Relaxed structures from a DFT study of these cases:
- a Ga vacancy near the interface of amorphous Al2O3 on amorphous InGaZnO4
- a Ga vacancy with added H near the interface of amorphous Al2O3 on amorphous InGaZnO4

They can include metastable forms and reference structures, such as a clean host or a free molecule. Learned potentials proposed many of the starting structures, and made any amorphous part.

A periodic cell (Al52Ga19HIn20O158Zn20, charge +1, net moment 1 μB), relaxed in r2SCAN:
270
Lattice="11 0 0 0 11 0 0 0 25.6374" pbc="T T T"
O 7.587 9.483 0.222
Ga 8.295 3.747 0.32
O 0.286 9.919 0.26
In 2.575 3.944 0.487
Zn 3.551 0.522 0.648
Zn 6.943 0.253 0.658
O 5.7 7.198 0.674
Ga 5.698 5.305 1.078
O 8.96 5.323 1.108
In 3.562 7.496 1.099
O 1.381 7.712 1.14
In 9.415 9.08 1.072
O 5.876 3.216 1.182
In 10.937 6.141 1.154
O 3.844 5.37 1.325
O 3.089 2.19 1.611
O 9.071 2.652 1.623
Zn 10.977 2.897 1.649
O 3.348 9.795 1.569
O 0.412 0.975 1.756
Zn 1.472 9.623 1.871
O 0.912 4.487 2.189
O 5.837 0.27 2.335
O 8.812 10.576 2.498
Ga 5.801 2.094 2.574
O 9.649 7.528 2.558
O 6.378 5.548 2.875
Zn 8.44 5.8 2.971
Ga 10.39 0.282 3.103
O 4.238 7.691 3.126
Ga 2.828 1.997 3.402
Zn 8.82 2.843 3.515
O 0.424 9.718 3.546
In 4.286 9.87 3.459
O 1.075 6.74 3.768
O 7.133 2.046 3.881
O 4.578 2.652 3.877
Zn 4.958 4.66 3.953
Ga 1.347 4.889 3.971
Ga 10.728 7.978 4.007
O 2.89 0.32 4.091
In 7.376 10.877 4.156
O 1.647 3.004 4.342
O 9.313 4.513 4.277
In 5.989 7.291 4.306
Zn 2.871 7.148 4.398
O 6.027 9.348 4.426
O 10.092 1.432 4.512
O 3.201 5.191 4.59
O 7.873 6.856 5.042
Zn 1.638 10.214 5.096
O 2.999 8.863 5.265
Ga 5.704 2.359 5.483
O 6.127 4.192 5.524
O 8.741 10.008 5.509
Zn 0.078 2.917 5.599
O 10.592 8.067 5.809
O 0.809 4.862 5.895
O 6.465 0.772 5.97
In 8.225 4.94 5.975
O 5.047 6.881 6.186
In 2.753 3.949 6.333
In 9.769 0.474 6.505
O 4.137 2.262 6.596
In 8.594 8.196 6.628
Zn 0.216 6.477 6.732
O 0.809 10.679 6.791
O 9.678 2.578 7.032
O 1.427 2.44 7.106
In 3.851 8.291 7.085
Zn 5.625 5.397 7.324
Zn 2.722 0.904 7.359
O 9.324 6.25 7.422
O 1.707 7.595 7.698
O 7.356 4.32 7.791
O 4.022 10.335 7.769
In 6.223 10.759 7.761
O 3.97 4.547 7.946
O 6.98 8.777 7.916
Ga 0.848 9.248 7.989
O 8.395 0.361 8.143
In 8.052 2.483 8.532
Ga 4.509 2.813 8.454
O 6.033 1.774 8.675
In 0.146 2.998 8.69
O 10.117 9.04 8.654
Zn 8.415 5.481 9.044
O 3.145 1.732 9.223
O 4.062 7.951 9.241
O 6.145 6.094 9.252
O 1.869 9.847 9.442
Zn 2.304 7.029 9.54
O 10.932 1.161 9.656
O 9.384 3.779 9.687
O 1.497 4.091 9.848
In 6.357 8.105 9.838
Ga 3.746 9.744 9.758
O 5.619 10.221 10.008
In 9.364 10.893 9.961
Zn 1.684 0.582 10.207
Ga 10.05 7.942 10.165
O 8.44 7.05 10.293
O 4.712 3.495 10.371
O 0.531 6.903 10.398
Ga 5.107 5.283 10.474
Zn 6.028 1.24 10.565
O 8.007 1.424 10.585
Ga 2.869 3.084 10.655
O 3.36 5.914 10.907
O 9.815 9.397 11.334
In 0.703 5.177 11.503
O 2.154 1.73 11.671
O 3.4 9.746 11.672
In 9.123 2.72 11.752
O 2.945 4.889 11.93
O 5.983 8.283 12.022
O 5.859 5.926 12.108
Zn 7.936 6.348 12.088
O 5.21 1.175 12.243
O 10.911 3.513 12.356
O 8.264 4.531 12.412
Zn 5.162 10.234 12.359
H 4.256 7.666 12.698
O 10.11 1.013 12.808
Ga 0.936 1.386 12.984
Ga 2.389 9.196 13.137
Ga 9.922 9.091 13.158
O 3.533 7.448 13.317
O 8.484 7.807 13.309
O 0.664 8.319 13.334
Zn 4.415 5.249 13.358
Ga 5.882 2.096 13.618
O 0.461 5.616 13.567
O 7.752 2.212 13.732
O 5.831 3.923 13.85
Ga 6.789 8.391 13.765
O 1.576 10.82 13.761
Al 7.752 4.072 14.036
O 6.34 10.163 14.014
Al 0.046 4 14.162
O 1.067 2.565 14.339
Al 0.661 7.02 14.55
O 9.587 9.967 14.712
In 9.311 1.088 14.808
O 9.415 3.763 14.881
O 3.178 9.293 14.946
O 7.51 5.613 14.996
O 5.799 7.633 15.22
O 5.331 1.483 15.316
O 4.191 5.754 15.278
Al 3.738 7.595 15.258
O 2.071 6.8 15.512
Al 1.991 10.502 15.487
O 10.308 7.263 15.632
Al 6.206 10.954 15.6
O 3.117 3.46 15.8
Al 5.881 5.744 15.816
O 0.701 4.326 16.015
Al 2.492 5.108 16.034
Al 8.73 6.51 15.997
Al 1.462 2.557 16.081
O 7.819 0.37 16.198
Al 9.932 8.989 16.206
O 2.298 1.017 16.265
O 0.622 9.671 16.307
Al 4.631 2.787 16.375
O 8.251 8.232 16.354
O 10.576 1.905 16.479
Al 9.795 3.569 16.697
O 5.803 4.121 16.688
O 5.587 9.77 16.745
Al 6.586 8.247 16.918
O 8.942 5.172 17.172
O 3.957 7.719 17.235
O 8.088 2.835 17.275
O 6.643 6.406 17.372
Al 7.293 4.365 17.618
O 2.843 10.224 17.717
Al 7.9 1.169 17.774
O 2.527 5.286 17.798
Al 4.278 9.341 17.845
O 4.346 1.985 17.902
O 1.588 2.623 18.021
Al 1.118 9.636 18.011
Al 2.696 1.083 18.114
Al 2.78 6.927 18.333
O 10.193 9.124 18.37
O 10.355 3.544 18.485
O 1.41 7.995 18.531
O 6.496 0.543 18.639
Al 10.919 1.808 18.602
Al 1.185 4.346 18.618
O 9.35 0.822 18.716
O 6.767 8.531 18.695
O 0.91 0.228 18.786
O 0.14 5.785 18.843
Al 7.227 6.815 19.145
Al 9.483 5.09 19.199
Al 10.732 7.474 19.221
O 7.494 4.787 19.324
O 8.972 6.885 19.305
Al 5.151 1.552 19.462
O 4.591 9.364 19.637
Al 9.509 10.296 19.587
Al 6.41 9.992 19.797
O 3.378 0.941 19.867
O 3.49 6.762 19.936
O 1.894 4.273 20.321
O 0.476 1.933 20.405
O 6.024 2.836 20.442
O 5.978 6.422 20.356
O 8.037 10.181 20.484
Al 1.002 0.215 20.679
Al 6.178 4.655 20.795
Al 4.871 7.792 20.76
O 2.115 9.789 20.83
O 5.598 0.386 20.873
O 9.794 4.749 20.922
Al 3.792 10.525 20.927
O 0.146 7.516 20.953
O 10.49 10.339 21.014
Al 2.968 5.499 21.053
Al 1.304 3.022 21.455
O 6.23 8.812 21.456
O 4.395 4.594 21.628
Al 6.623 1.691 21.818
Al 0.067 5.827 21.793
Al 1.694 8.203 21.762
O 3.63 8.239 22.018
O 1.832 6.298 22.143
Al 7.625 9.644 22.124
O 8.294 2.361 22.242
O 7.217 4.875 22.302
Al 8.909 4.22 22.384
O 1.005 0.491 22.492
O 2.698 2.481 22.486
O 0.423 3.977 22.624
O 3.883 10.958 22.742
Al 10.631 10.253 22.834
Al 4.153 3.389 22.913
O 7.008 0.121 22.999
O 9.088 9.095 22.971
O 5.629 2.427 23.119
O 9.8 5.975 23.069
Al 2.471 0.87 23.285
O 0.789 8.879 23.266
O 5.043 6.443 23.614
Al 6.599 5.766 23.716
Al 4.151 7.906 23.651
Al 5.364 10.834 23.729
Al 9.284 7.484 23.763
Al 8.727 1.738 23.865
O 10.021 0.54 24.168
O 9.323 3.562 24.21
O 7.591 7.177 24.204
Al 0.112 3.932 24.328
O 5.366 9.131 24.251
O 4.068 3.483 24.682
O 2.83 8.037 24.777
O 2.143 0.535 24.942
Al 5.724 2.655 25.017
Al 1.051 8.408 25.016
O 6.695 4.611 25.102
O 5.207 0.818 25.215
O 7.518 1.959 25.171
O 1.002 5.15 25.211
O 10.272 7.676 25.228
Al 6.559 8.228 25.212
O 0.585 2.579 25.357
Al 0.448 0.744 25.51

A periodic cell (Al52Ga19HIn20O158Zn20), relaxed in r2SCAN:
270
Lattice="11 0 0 0 11 0 0 0 25.6374" pbc="T T T"
O 7.596 9.479 0.209
O 0.298 9.914 0.246
Ga 8.314 3.755 0.316
In 2.582 3.936 0.488
Zn 6.985 0.249 0.719
Zn 3.575 0.522 0.683
O 5.72 7.176 0.664
Ga 5.7 5.287 1.091
O 8.969 5.334 1.103
In 3.584 7.498 1.094
O 1.397 7.711 1.14
In 9.424 9.083 1.059
O 5.863 3.217 1.187
In 10.951 6.141 1.178
O 3.845 5.372 1.306
O 3.091 2.193 1.633
O 9.089 2.665 1.614
Zn 10.991 2.888 1.645
O 3.345 9.792 1.59
O 0.405 0.967 1.743
Zn 1.468 9.627 1.867
O 0.929 4.469 2.18
O 5.813 0.285 2.351
O 8.768 10.613 2.438
O 9.621 7.543 2.547
Ga 5.788 2.114 2.596
O 6.378 5.535 2.885
Zn 8.428 5.815 2.969
Ga 10.344 0.301 3.078
O 4.265 7.664 3.108
Ga 2.819 2.017 3.426
Zn 8.826 2.874 3.511
O 0.366 9.722 3.496
In 4.245 9.854 3.501
O 1.011 6.713 3.723
O 7.147 2.074 3.852
O 4.568 2.671 3.906
Zn 4.965 4.681 3.998
Ga 1.303 4.867 3.976
Ga 10.693 7.983 4.004
O 2.869 0.343 4.114
In 7.337 10.903 4.138
O 9.324 4.548 4.263
Zn 2.835 7.111 4.299
In 5.993 7.296 4.336
O 1.605 2.993 4.356
O 6.003 9.355 4.439
O 10.073 1.459 4.479
O 3.172 5.175 4.577
O 7.883 6.872 5.048
Zn 1.573 10.214 5.041
O 2.915 8.838 5.126
Ga 5.655 2.404 5.54
O 8.713 10.038 5.476
Zn 0.066 2.932 5.642
O 6.133 4.208 5.564
O 10.59 8.113 5.802
O 6.432 0.817 5.925
O 0.798 4.882 5.891
In 8.263 4.958 5.99
O 4.985 6.827 6.158
In 2.725 4.013 6.366
In 9.692 0.543 6.476
O 4.077 2.35 6.632
In 8.593 8.23 6.655
O 0.726 10.731 6.703
Zn 0.24 6.505 6.75
O 9.629 2.645 6.997
In 3.776 8.299 6.976
Zn 2.659 0.88 7.17
O 1.423 2.488 7.155
Zn 5.656 5.434 7.386
O 9.374 6.263 7.4
O 3.995 10.38 7.391
O 1.669 7.639 7.605
In 6.205 10.775 7.686
O 7.372 4.457 7.832
Ga 0.696 9.234 7.827
O 6.936 8.763 7.854
O 3.919 4.546 8.04
O 8.324 0.415 8.099
In 8.016 2.552 8.527
O 6.017 1.882 8.638
Ga 4.335 2.65 8.581
O 9.977 9.014 8.557
In 0.194 3.026 8.778
Zn 8.534 5.49 9.05
O 3.219 1.169 9.147
O 4.054 8.282 9.064
O 1.741 9.744 9.302
O 5.766 6.081 9.376
Ga 3.718 10.153 9.423
O 10.819 1.124 9.545
O 9.412 3.783 9.647
Zn 2.182 7.627 9.662
In 6.14 8.123 9.749
Ga 4.192 5.278 9.838
O 5.594 10.417 9.757
In 9.241 10.879 9.916
O 1.676 3.828 9.978
Zn 1.526 0.519 10.082
Ga 9.912 7.888 10.095
O 8.284 7.009 10.234
O 4.458 3.454 10.339
O 0.392 6.905 10.346
Zn 6.066 1.222 10.544
O 8.02 1.49 10.581
O 3.002 6.268 10.77
Ga 2.88 2.976 11.219
O 9.713 9.371 11.257
O 3.278 9.796 11.423
In 1.2 5.284 11.521
O 2.101 1.401 11.666
In 9.221 2.788 11.702
O 6.072 8.659 11.801
Zn 7.779 6.27 12.019
H 5.31 6.931 12.119
O 5.197 1.187 12.234
O 10.993 3.623 12.269
Zn 5.046 10.237 12.288
O 8.167 4.475 12.386
O 2.879 4.187 12.589
O 5.771 6.34 12.736
O 10.13 1.02 12.781
Ga 2.13 9.396 12.754
Ga 0.925 1.331 13.029
Ga 9.74 8.98 13.06
O 0.611 8.352 13.215
Zn 4.472 4.891 13.271
O 8.357 7.731 13.285
O 0.6 5.655 13.551
Ga 6.575 8.279 13.603
Ga 5.947 1.989 13.659
O 7.807 2.146 13.764
O 3.505 8.619 13.901
O 1.655 10.78 13.871
O 5.906 3.802 13.981
Al 7.78 4.015 14.041
Al 0.112 4.027 14.051
O 6.254 10.069 14.066
O 1.022 2.524 14.35
Al 0.732 7.071 14.488
O 9.593 9.944 14.598
In 9.335 1.071 14.791
O 9.482 3.791 14.831
O 7.533 5.553 15.023
O 4.183 5.729 15.248
O 3.374 9.291 15.243
O 5.789 7.595 15.321
O 5.364 1.409 15.362
O 2.106 6.856 15.527
O 10.32 7.261 15.504
Al 3.833 7.506 15.485
Al 1.994 10.471 15.597
Al 6.235 10.87 15.623
O 3.137 3.428 15.824
Al 5.893 5.69 15.78
Al 8.767 6.477 15.95
O 0.736 4.322 16.007
Al 2.505 5.089 15.998
Al 9.913 8.963 16.045
Al 1.478 2.563 16.073
O 7.867 0.306 16.21
O 2.29 1.015 16.285
O 0.575 9.639 16.326
Al 4.662 2.756 16.373
O 8.309 8.192 16.391
O 10.592 1.894 16.489
Al 9.847 3.584 16.654
O 5.796 4.107 16.73
O 5.628 9.735 16.832
Al 6.632 8.202 16.94
O 8.117 2.837 17.233
O 9.004 5.177 17.166
O 3.997 7.656 17.347
O 6.688 6.357 17.392
Al 7.325 4.381 17.595
O 2.821 10.15 17.617
Al 7.938 1.168 17.756
O 2.535 5.27 17.782
O 4.358 1.946 17.905
Al 4.286 9.312 17.88
O 1.607 2.613 18.033
Al 2.699 1.072 18.118
Al 1.062 9.592 18.052
Al 2.778 6.878 18.391
O 10.383 3.539 18.477
O 10.252 9.115 18.523
Al 10.94 1.801 18.589
Al 1.208 4.33 18.621
O 1.433 7.967 18.566
O 6.544 0.541 18.654
O 9.376 0.819 18.73
O 6.81 8.494 18.727
O 0.959 0.22 18.785
O 0.176 5.772 18.894
Al 9.514 5.06 19.211
Al 7.259 6.776 19.155
O 7.532 4.746 19.325
Al 10.741 7.46 19.277
O 8.998 6.846 19.351
Al 5.175 1.521 19.456
Al 9.52 10.309 19.635
O 4.605 9.34 19.652
Al 6.439 9.971 19.797
O 3.399 0.886 19.857
O 3.509 6.729 19.979
O 1.928 4.254 20.331
O 0.501 1.922 20.408
O 6 6.386 20.36
O 6.034 2.806 20.453
O 8.046 10.185 20.517
Al 1.025 0.209 20.695
Al 6.205 4.622 20.789
Al 4.901 7.759 20.776
O 2.123 9.772 20.844
O 5.611 0.356 20.878
O 9.822 4.709 20.94
O 0.163 7.493 21.004
Al 3.812 10.491 20.95
Al 2.992 5.468 21.09
O 10.501 10.368 21.057
Al 1.332 3.004 21.461
O 6.253 8.781 21.47
O 4.423 4.567 21.645
Al 6.635 1.659 21.823
Al 0.095 5.795 21.816
Al 1.712 8.187 21.784
O 3.653 8.246 22.023
Al 7.638 9.623 22.145
O 8.304 2.338 22.25
O 1.862 6.281 22.173
O 7.231 4.854 22.306
Al 8.915 4.194 22.389
O 1.036 0.487 22.512
O 2.73 2.457 22.483
O 0.475 3.972 22.637
O 3.908 10.943 22.762
Al 4.18 3.361 22.92
Al 10.652 10.252 22.857
O 7.022 0.102 23.016
O 9.108 9.08 22.986
O 5.648 2.395 23.132
O 9.82 5.948 23.085
Al 2.501 0.86 23.305
O 0.812 8.876 23.279
O 5.059 6.437 23.596
Al 6.611 5.751 23.716
Al 4.17 7.901 23.654
Al 9.304 7.465 23.767
Al 5.385 10.826 23.758
Al 8.733 1.723 23.877
O 10.036 0.536 24.177
O 9.341 3.547 24.206
O 7.607 7.162 24.198
Al 0.127 3.935 24.332
O 5.381 9.118 24.261
O 4.081 3.463 24.685
O 2.848 8.031 24.777
O 2.171 0.532 24.963
Al 5.738 2.637 25.034
Al 1.066 8.396 25.023
O 6.709 4.598 25.102
O 5.224 0.807 25.241
O 7.532 1.952 25.186
O 1.007 5.154 25.22
O 10.289 7.666 25.231
Al 6.579 8.213 25.212
O 0.612 2.578 25.349
Al 0.468 0.742 25.51

A periodic cell (Al52Ga19HIn20O158Zn20, charge -2), relaxed in r2SCAN:
270
Lattice="11 0 0 0 11 0 0 0 25.6374" pbc="T T T"
O 7.6 9.482 0.222
Ga 8.319 3.749 0.32
O 0.302 9.913 0.252
In 2.583 3.938 0.486
Zn 6.939 0.242 0.674
Zn 3.587 0.514 0.669
O 5.747 7.187 0.75
Ga 5.704 5.288 1.101
O 8.971 5.324 1.12
In 3.586 7.495 1.099
In 9.425 9.083 1.073
O 5.856 3.21 1.189
In 10.945 6.138 1.174
O 1.387 7.706 1.155
O 3.846 5.371 1.307
O 3.077 2.184 1.617
O 9.093 2.659 1.619
Zn 10.994 2.879 1.648
O 3.345 9.784 1.577
O 0.407 0.96 1.749
Zn 1.473 9.619 1.876
O 0.923 4.47 2.174
O 5.79 0.267 2.313
O 8.798 10.583 2.48
Ga 5.801 2.088 2.585
O 9.629 7.533 2.556
O 6.38 5.517 2.899
Zn 8.431 5.805 2.986
Ga 10.37 0.288 3.104
O 4.251 7.665 3.12
Ga 2.825 2.002 3.412
Zn 8.825 2.856 3.52
O 0.39 9.71 3.517
In 4.261 9.849 3.482
O 1.034 6.715 3.731
O 7.163 2.016 3.829
O 4.575 2.641 3.884
Zn 4.971 4.651 4.01
Ga 1.316 4.865 3.964
Ga 10.706 7.97 4.01
O 2.864 0.318 4.077
In 7.371 10.881 4.165
O 1.604 2.979 4.332
O 9.297 4.529 4.281
Zn 2.851 7.107 4.347
In 5.992 7.282 4.327
O 6.025 9.344 4.405
O 10.076 1.443 4.501
O 3.175 5.161 4.547
O 7.88 6.872 5.052
Zn 1.602 10.208 5.069
O 2.951 8.841 5.164
Ga 5.634 2.361 5.548
O 6.146 4.152 5.537
O 8.734 10.028 5.519
Zn 0.044 2.927 5.627
O 10.587 8.074 5.803
O 6.45 0.792 5.941
O 0.787 4.864 5.865
In 8.203 4.95 5.997
O 4.988 6.814 6.145
In 2.718 3.966 6.332
In 9.716 0.522 6.537
O 4.052 2.275 6.572
Zn 0.223 6.474 6.75
In 8.6 8.22 6.689
O 0.733 10.692 6.719
O 9.606 2.631 7.002
In 3.827 8.293 7.006
O 1.383 2.461 7.13
Zn 2.691 0.891 7.222
O 9.352 6.238 7.406
Zn 5.551 5.43 7.472
O 4.01 10.367 7.469
O 1.684 7.607 7.611
In 6.196 10.794 7.738
O 7.332 4.44 7.837
O 3.883 4.507 7.942
O 6.926 8.775 7.875
Ga 0.725 9.212 7.873
O 8.321 0.398 8.148
In 8.002 2.548 8.526
O 5.983 1.91 8.616
Ga 4.324 2.785 8.575
O 9.995 8.969 8.552
In 0.172 3.035 8.757
Zn 8.468 5.492 9.058
O 4.071 8.236 9.098
O 3.237 1.29 9.151
O 5.822 6.113 9.325
O 1.767 9.78 9.302
O 10.806 1.114 9.497
Ga 3.707 10.084 9.486
Zn 2.249 7.369 9.56
O 9.395 3.787 9.652
In 6.185 8.124 9.797
O 5.591 10.421 9.829
Zn 1.545 0.568 10.019
O 1.631 3.823 9.977
In 9.233 10.909 9.996
Ga 9.923 7.846 10.095
O 0.4 6.839 10.311
O 8.278 7.004 10.255
O 4.527 3.505 10.383
Zn 5.992 1.339 10.524
O 7.975 1.521 10.583
Ga 4.656 5.429 10.567
O 3.017 6.242 10.878
Ga 2.896 2.985 11.146
O 9.711 9.339 11.243
O 3.329 9.831 11.419
In 1.201 5.238 11.543
O 2.14 1.399 11.616
In 9.206 2.799 11.7
O 6.097 8.608 11.875
Zn 7.525 6.219 11.994
O 5.571 5.859 12.128
O 5.199 1.207 12.241
Zn 5.121 10.262 12.172
O 0.05 3.461 12.306
O 8.247 4.503 12.427
O 2.826 4.09 12.619
H 3.76 7.354 12.594
O 10.11 0.942 12.675
Ga 2.219 9.239 12.731
Ga 0.9 1.337 12.905
Ga 9.771 8.949 13.047
O 0.595 8.295 13.195
Zn 4.457 4.764 13.312
O 8.37 7.704 13.277
O 3.42 7.867 13.352
O 0.464 5.588 13.519
Ga 6.693 8.433 13.635
Ga 5.989 1.957 13.664
O 7.847 2.123 13.733
O 1.651 10.709 13.722
O 5.945 3.755 14.046
O 6.387 10.209 14.028
Al 0.12 3.939 14.082
Al 7.8 4.003 14.051
O 0.899 2.332 14.41
Al 0.67 7.004 14.448
O 9.628 9.944 14.574
In 9.426 1.087 14.749
O 9.479 3.721 14.859
O 7.527 5.551 15.013
O 4.178 5.709 15.162
Al 3.719 7.514 15.162
O 5.785 7.616 15.167
O 5.42 1.428 15.397
O 3.271 9.316 15.421
Al 1.911 10.464 15.44
O 2.057 6.777 15.454
O 10.305 7.271 15.516
Al 6.365 10.942 15.611
Al 5.867 5.72 15.745
O 3.135 3.383 15.804
Al 8.736 6.509 15.941
O 0.759 4.266 15.952
Al 2.515 5.067 15.981
Al 9.915 8.983 16.045
Al 1.486 2.491 16.105
O 7.979 0.344 16.216
O 2.285 0.913 16.318
O 8.275 8.234 16.341
Al 4.679 2.766 16.386
O 0.567 9.685 16.35
O 10.58 1.878 16.573
Al 9.837 3.575 16.677
O 5.769 4.152 16.746
O 5.682 9.784 16.733
Al 6.581 8.218 16.916
Al 4.019 9.378 17.034
O 9.014 5.198 17.143
O 8.106 2.88 17.241
O 4.042 7.63 17.183
O 6.695 6.394 17.337
Al 7.316 4.432 17.578
Al 7.979 1.214 17.754
O 2.545 5.298 17.759
O 4.342 1.976 17.921
O 1.619 2.612 18.037
O 2.884 10.193 17.979
Al 1.103 9.631 18.085
Al 2.713 1.05 18.186
Al 2.868 6.938 18.336
O 10.385 3.557 18.484
O 1.442 7.955 18.485
O 10.269 9.14 18.549
O 6.536 0.613 18.577
Al 10.927 1.81 18.612
Al 1.244 4.346 18.63
O 6.841 8.536 18.668
O 0.918 0.249 18.829
O 9.341 0.838 18.808
O 0.192 5.768 18.92
Al 7.271 6.837 19.131
Al 9.515 5.087 19.199
Al 10.777 7.474 19.245
O 7.538 4.8 19.302
O 9.018 6.875 19.305
Al 5.173 1.591 19.473
Al 6.39 10.066 19.602
Al 9.468 10.286 19.663
O 3.413 0.98 19.937
O 4.739 9.348 19.883
O 3.521 6.759 19.955
O 1.967 4.248 20.325
O 6.014 6.441 20.331
O 0.489 1.948 20.436
O 6.035 2.893 20.444
O 7.952 10.046 20.484
Al 0.981 0.221 20.721
Al 6.211 4.693 20.785
O 5.704 0.448 20.854
O 9.796 4.745 20.936
Al 4.939 7.825 20.853
O 2.1 9.788 20.86
Al 3.806 10.5 20.902
O 0.16 7.531 20.984
Al 2.992 5.515 21.064
O 10.432 10.414 21.093
Al 1.348 3.024 21.466
O 4.424 4.637 21.669
Al 6.636 1.715 21.813
Al 0.066 5.83 21.791
Al 1.714 8.191 21.792
O 6.246 8.565 21.895
O 1.819 6.262 22.149
O 3.595 8.165 22.078
O 8.306 2.366 22.25
Al 7.596 9.587 22.161
O 7.232 4.896 22.315
Al 8.918 4.22 22.398
O 1.03 0.484 22.534
O 2.733 2.477 22.506
O 0.439 3.963 22.628
O 3.931 10.939 22.728
Al 4.18 3.406 22.922
Al 10.631 10.248 22.88
O 7.038 0.115 23.033
O 9.1 9.089 23.009
O 5.661 2.457 23.125
O 9.81 5.971 23.081
Al 2.519 0.853 23.289
O 0.798 8.872 23.29
Al 6.614 5.769 23.743
Al 4.179 7.901 23.688
Al 5.393 10.795 23.743
O 5.046 6.421 23.758
Al 9.289 7.478 23.784
Al 8.712 1.709 23.868
O 10.028 0.54 24.192
O 9.336 3.553 24.216
Al 0.126 3.922 24.327
O 7.619 7.149 24.279
O 5.313 9.143 24.401
O 4.08 3.48 24.689
O 2.831 8.013 24.796
O 2.181 0.527 24.951
Al 5.738 2.656 25.024
Al 1.063 8.392 25.03
O 6.718 4.59 25.115
O 5.216 0.827 25.202
O 7.528 1.954 25.188
O 1 5.146 25.215
O 10.288 7.666 25.244
Al 6.563 8.209 25.251
O 0.614 2.571 25.352
Al 0.477 0.738 25.507
